Relaxed structures: Fm-3m Ir(110) on Fd-3m La2Hf2O7(110)

8 cells of Ir(110) on 1 of La2Hf2O7(110), with [001] along [1-10]; the film is strained by −1.0% and −1.0% in the plane and +0.8% along its normal. The learned potential PET-MAD placed the film on the substrate, for up to three pairs of terminations. DFT then relaxed up to 6 Å on each side of the interface, with the rest of the substrate held and the rest of the film rigid, and the same atoms of each slab alone.

The strained slab of Fm-3m Ir(110) alone (Ir72), relaxed in r2SCAN+rVV10:
72
Lattice="7.5917 0 0 0 10.7363 0 0 0 24" pbc="T T F"
Ir 1.891 0.18 6.668
Ir 5.687 0.18 6.668
Ir 1.892 2.864 6.668
Ir 5.687 2.864 6.668
Ir 1.892 5.548 6.668
Ir 5.687 5.548 6.668
Ir 1.892 8.232 6.668
Ir 5.687 8.232 6.668
Ir 3.789 1.522 7.887
Ir 7.585 1.522 7.887
Ir 3.789 4.206 7.888
Ir 7.585 4.206 7.887
Ir 3.789 6.89 7.887
Ir 7.585 6.89 7.888
Ir 3.789 9.574 7.888
Ir 7.585 9.574 7.887
Ir 1.891 0.18 9.299
Ir 5.687 0.18 9.299
Ir 1.891 2.864 9.299
Ir 5.687 2.864 9.299
Ir 1.891 5.548 9.299
Ir 5.687 5.548 9.299
Ir 1.891 8.232 9.299
Ir 5.687 8.232 9.299
Ir 3.79 1.521 10.649
Ir 7.585 1.521 10.649
Ir 3.79 4.205 10.649
Ir 7.585 4.205 10.649
Ir 3.79 6.89 10.649
Ir 7.585 6.89 10.649
Ir 3.789 9.574 10.649
Ir 7.585 9.573 10.649
Ir 1.891 0.18 12.009
Ir 5.687 0.18 12.009
Ir 1.891 2.864 12.009
Ir 5.687 2.864 12.009
Ir 1.891 5.548 12.009
Ir 5.687 5.548 12.009
Ir 1.891 8.232 12.009
Ir 5.687 8.232 12.009
Ir 3.79 1.522 13.332
Ir 7.585 1.522 13.332
Ir 3.79 4.206 13.332
Ir 7.585 4.206 13.332
Ir 3.79 6.89 13.332
Ir 7.585 6.89 13.332
Ir 3.79 9.574 13.332
Ir 7.585 9.574 13.332
Ir 1.893 0.178 14.718
Ir 5.689 0.178 14.718
Ir 1.893 2.863 14.718
Ir 5.689 2.863 14.718
Ir 1.893 5.547 14.718
Ir 5.689 5.547 14.718
Ir 1.893 8.231 14.718
Ir 5.689 8.231 14.718
Ir 3.793 1.521 16.12
Ir 7.589 1.521 16.12
Ir 3.793 4.205 16.12
Ir 7.589 4.205 16.12
Ir 3.793 6.889 16.12
Ir 7.589 6.889 16.12
Ir 3.793 9.573 16.12
Ir 7.589 9.573 16.12
Ir 1.896 0.179 17.336
Ir 5.692 0.179 17.336
Ir 1.896 2.863 17.336
Ir 5.692 2.863 17.336
Ir 1.896 5.547 17.336
Ir 5.692 5.547 17.336
Ir 1.896 8.231 17.336
Ir 5.692 8.231 17.336
